Relaxed surfaces of CsS3Se3 (P-1)

Miller indices refer to the conventional cell with roughly a = 6.1 Å, b = 5.4 Å, c = 29.0 Å, alpha = 104.0°, beta = 96.5°, gamma = 69.8°. A slab's termination, or an adsorbate's site, needn't be the most stable one. Unless it was free, the lattice is the bulk crystal's, which may come from another functional.

A (112) slab (20 Cs, 60 S and 60 Se atoms), relaxed in r2SCAN+rVV10 with the first 56 atoms held:
140
Lattice="6.6251 0 0 -5.3202 32.209 0 0 0 35.1863" pbc="T T F"
Cs -0.917 7.053 13.609
S -0.142 11.579 13.752
Se 3.234 4.379 13.88
Cs -3.488 22.987 13.878
S 2.922 10.122 14.073
Se 0.51 20.486 14.057
Se 1.042 3.54 14.163
Se -1.687 19.603 14.189
S -1.419 25.937 14.287
S 2.381 8.138 14.427
S 0.254 13.473 14.402
S -2.26 29.605 14.414
Se 4.514 2.544 14.713
Se 1.803 18.609 14.761
Se 2.21 15.9 16.347
Se -0.5 31.966 16.394
S -0.352 4.904 16.694
S -2.866 21.037 16.705
S 1.632 26.371 16.681
S -1.192 8.572 16.821
Se -0.925 14.906 16.919
Se -3.654 30.97 16.945
S 1.091 24.387 17.034
Se 3.503 14.024 17.051
Cs 0.877 11.523 17.23
Se 0.779 30.131 17.228
S -2.47 22.931 17.356
Cs -1.695 27.457 17.499
Cs 3 4.752 17.688
S 3.775 9.278 17.83
Se 0.526 2.078 17.958
Cs 0.428 20.686 17.956
Se -2.198 18.185 18.135
Se 4.959 1.239 18.242
S 0.214 7.822 18.152
Se 2.23 17.303 18.268
S 2.497 23.637 18.365
S -0.327 5.838 18.505
S 4.171 11.172 18.481
S 1.657 27.305 18.493
Se 1.805 0.243 18.792
Se -0.905 16.309 18.839
Se -0.498 13.6 20.426
Se -3.209 29.665 20.473
S 3.565 2.604 20.772
S 1.051 18.736 20.784
S -1.076 24.071 20.76
S 2.724 6.271 20.9
Se 2.992 12.606 20.997
Se 0.263 28.669 21.023
Se 0.795 11.723 21.129
S -1.617 22.087 21.113
Cs 4.793 9.222 21.309
Se -1.929 27.83 21.307
S 1.447 20.63 21.435
Cs 2.222 25.156 21.577
Se 0.969 20.626 8.029
Se 3.457 4.249 8.153
S -4.116 25.45 8.462
S 4.167 13.068 8.711
Se -2.243 19.564 8.663
S 0.422 30.748 8.673
Se 0.224 3.153 8.752
S 4.893 9.286 8.813
Se 2.171 18.735 8.772
Se 4.632 2.39 9.021
Cs -0.385 16.12 9.245
S -3.676 27.291 9.17
S -0.095 28.804 9.156
Cs 1.613 9.257 9.606
S 2.533 13.859 9.696
Cs -2.884 31.181 9.678
Se -0.87 6.566 9.781
Cs -0.784 25.282 9.769
Se -3.448 22.894 9.858
Se 3.535 5.725 9.981
Se 0.975 21.997 9.957
S -1.097 12.288 10.082
S 2.93 15.78 10.297
S 1.429 28.025 10.359
S 0.455 31.828 10.402
S 4.88 10.351 10.538
Se 0.384 4.648 10.559
Se -2.159 20.917 10.58
Se 0.914 2.054 12.317
Se -1.714 18.201 12.271
S 2.356 7.188 12.623
S -0.168 23.325 12.601
S -2.255 28.664 12.611
S 1.521 10.881 12.744
Se 1.779 17.201 12.842
Se 4.385 1.053 12.881
Se -0.423 16.32 12.997
S -2.824 26.686 12.955
Se 2.184 0.228 13.18
Cs 3.578 13.817 13.155
S 0.224 25.217 13.26
Cs 1.022 29.727 13.464
Cs 0.283 2.482 21.723
S 1.081 6.992 21.926
Cs -2.273 18.392 22.031
Se -0.879 31.981 22.006
S 4.129 5.523 22.231
Se 1.728 15.889 22.19
Se -0.474 15.008 22.344
Se -3.08 31.156 22.305
S -0.216 21.328 22.442
S 3.56 3.545 22.575
S 1.473 8.884 22.585
S -1.051 25.021 22.564
Se 3.019 14.008 22.916
Se 0.391 30.155 22.869
Se 3.464 11.291 24.607
S -3.575 21.858 24.648
Se 0.921 27.561 24.627
S 0.85 0.381 24.784
S -0.124 4.184 24.827
S -1.626 16.429 24.89
S 2.402 19.921 25.104
Se 0.33 10.212 25.229
Se -2.23 26.484 25.205
Se 4.753 9.315 25.328
Cs 2.089 6.927 25.418
Se 2.175 25.643 25.405
Cs 4.189 1.028 25.508
S -1.228 18.35 25.49
Cs -0.308 22.952 25.58
Cs 1.69 16.089 25.941
S 1.4 3.405 26.03
S 4.981 4.918 26.016
Se -3.327 29.819 26.165
Se -0.866 13.474 26.414
S -3.589 22.923 26.374
Se 1.081 29.056 26.434
S 0.883 1.461 26.513
Se 3.548 12.645 26.523
S -2.862 19.141 26.475
S 5.421 6.759 26.724
Se -2.152 27.96 27.034
Se 0.336 11.583 27.157

A (001) slab (8 Cs, 24 S and 24 Se atoms), relaxed in r2SCAN+rVV10 with the first 30 atoms held:
56
Lattice="5.4095 0 0 2.0923 5.7349 0 0 0 70.6487" pbc="T T F"
S 4.649 1.249 20.347
Se 4.785 5.082 22.128
Se 1.117 0.973 22.832
Se 4.103 3.194 23.417
Se 1.959 1.483 24.997
Se 4.945 3.703 25.582
Se 3.37 5.33 26.285
S 1.414 3.427 28.067
Cs 4.174 1.176 28.376
S 6.31 3.588 30.036
S 1.573 0.437 31.146
S 2.191 2.419 31.147
S 0.192 0.263 32.701
Cs 4.105 3.208 34.048
S 1.148 0.845 34.404
Se 6.934 4.573 36.244
Se 3.174 0.406 36.836
Se 6.166 2.651 37.433
Se 3.867 0.967 39.035
Se 1.45 3.212 39.632
Se 5.191 4.78 40.223
S 3.475 2.773 42.063
Cs 0.519 0.411 42.42
S 4.432 3.355 43.767
S 2.432 1.2 45.321
S 3.051 3.181 45.321
S 3.723 0.031 46.432
Cs 5.859 2.443 48.092
S 3.21 0.191 48.401
Se 3.345 4.023 50.182
Se 2.925 5.568 8.192
Se 4.62 1.431 8.757
Se 2.149 3.71 9.395
Se 5.282 2.009 10.944
Se 2.895 4.249 11.578
Se 4.541 0.091 12.169
S 4.927 3.833 14.006
Cs 1.966 1.466 14.36
S 5.881 4.41 15.714
S 3.877 2.254 17.264
S 4.496 4.236 17.264
S 5.165 1.086 18.379
Cs 1.89 3.5 20.036
Se 7.181 5.652 50.887
Se 2.66 2.137 51.471
Se 0.524 0.426 53.05
Se 3.497 2.647 53.634
Se 1.925 4.276 54.339
S 5.414 2.32 56.1
Cs 2.734 0.111 56.484
S 4.892 2.594 58.05
S 0.759 1.552 59.281
S 2.159 5.276 59.286
S 5.833 5.225 60.394
Cs 3.455 2.846 61.715
S 6.193 5.182 62.391

A (11-2) slab (20 Cs, 60 S and 60 Se atoms), relaxed in r2SCAN+rVV10 with the first 56 atoms held:
140
Lattice="6.6251 0 0 -2.9038 28.2044 0 0 0 39.6182" pbc="T T F"
Se 1.491 13.7 15.294
Se -0.029 27.784 15.339
S 5.338 8.152 15.74
S 3.863 20.981 15.667
Se -0.705 13.056 15.913
Se 3.013 1.857 15.989
Se 1.511 15.955 16.05
S 2.205 22.141 16.082
Se -2.222 27.263 16.056
S 4.773 4.928 16.239
S 3.467 19.06 16.232
Cs 1.499 5.379 17.137
S 4.798 6.737 17.176
Cs 3.293 11.12 17.505
Cs 0.136 19.498 17.455
S -1.368 23.88 17.784
Cs 1.93 25.238 17.823
S -0.038 11.558 18.729
S -1.344 25.69 18.722
Se 5.651 3.354 18.905
S 1.224 8.476 18.879
Se 1.918 14.663 18.911
Se 3.32 0.556 18.972
Se 4.135 17.561 19.048
S -1.909 22.466 19.22
S -0.434 9.636 19.293
Se 3.458 2.834 19.621
Se 1.938 16.918 19.666
Se 0.166 0.062 19.997
Se -1.217 14.183 19.952
S 1.155 21.464 20.325
S 2.63 8.634 20.398
Se 0.305 2.34 20.646
Se 3.211 13.539 20.57
Se -1.198 16.438 20.707
S -0.503 22.624 20.739
Se 1.695 27.746 20.713
S 2.064 5.41 20.896
S 0.759 19.543 20.89
Cs 5.416 5.862 21.795
S 2.089 7.22 21.834
Cs 4.053 19.98 22.113
Cs 0.585 11.603 22.163
S 2.548 24.363 22.442
Cs -0.779 25.721 22.481
S 3.879 12.04 23.386
S 2.573 26.172 23.38
S 5.141 8.959 23.536
Se 0.611 1.039 23.63
Se 2.942 3.837 23.563
Se -0.79 15.145 23.569
Se 1.426 18.044 23.705
S 2.007 22.949 23.878
S 3.483 10.119 23.951
Se 0.75 3.316 24.279
Se -0.771 17.4 24.324
Cs 1.994 10.135 8.447
S 4.103 22.874 8.729
S 5.273 10.517 9.41
Se 4.566 2.486 9.5
Se 0.645 13.641 9.488
Cs 0.802 23.68 9.481
Se -0.682 27.847 9.53
S -0.181 7.38 9.633
Se 2.898 16.551 9.584
S -2.48 24.722 9.578
Se 2.352 1.931 10.1
S 4.862 8.623 10.084
Se 0.683 15.942 10.136
S 3.591 21.498 10.198
Se 4.136 13.198 10.596
Se 2.774 27.393 10.612
S 0.031 20.336 11.042
S 1.299 7.582 11.084
Se 5.806 1.482 11.235
Se 1.915 12.597 11.209
Se 4.158 15.483 11.262
Se 0.562 26.898 11.313
S -0.379 18.416 11.562
S -1.522 21.55 11.636
S 0.829 4.394 11.782
Cs 4.179 4.873 12.525
S 0.819 6.249 12.615
Cs 2.901 18.931 12.778
Cs -0.644 10.641 12.857
S 1.476 23.424 13.124
Cs -1.874 24.771 13.225
S 2.669 11.094 14.041
S 1.463 25.251 14.025
Se 1.725 2.888 14.242
S 3.932 8.004 14.219
Se 4.624 14.168 14.242
Se 6.028 0.075 14.313
Se 0.235 17.063 14.349
S 0.836 22.021 14.526
S 2.276 9.175 14.618
Se 6.157 2.348 14.964
Se 4.66 16.426 14.973
Se 2.685 14.674 24.645
Se 4.092 0.548 24.654
S -1.555 21.925 25
S -0.116 9.079 25.092
Se 4.222 2.82 25.305
Se 0.486 14.037 25.269
Se 1.9 0.008 25.376
Se 2.722 16.933 25.376
S 3.414 23.096 25.399
S 5.883 5.849 25.593
S -1.948 20.006 25.577
Cs 2.595 6.329 26.393
S -0.755 7.676 26.494
Cs 4.445 12.169 26.84
Cs 1.365 20.459 26.761
S -0.098 24.851 27.003
Cs 3.167 26.228 27.094
S -0.108 26.706 27.837
S 2.243 9.55 27.982
S 1.1 12.685 28.056
Se 0.158 4.203 28.305
Se 4.444 1.414 28.383
Se 3.187 15.617 28.356
Se -1.194 18.503 28.41
S -0.579 23.518 28.534
S 0.69 10.764 28.576
Se 4.572 3.707 29.006
Se 3.21 17.902 29.022
S 3.755 9.602 29.421
Se 1.272 0.964 29.518
Se 0.038 15.158 29.482
S 2.484 22.477 29.534
S 3.201 6.379 30.04
Se 4.448 14.549 30.034
S 0.902 23.721 29.985
Se 5.683 0.41 30.118
Se 1.403 3.254 30.088
Cs -0.081 7.42 30.137
Se 0.076 17.459 30.13
S 2.073 20.583 30.208
S 3.243 8.226 30.889
Cs -1.273 20.965 31.171
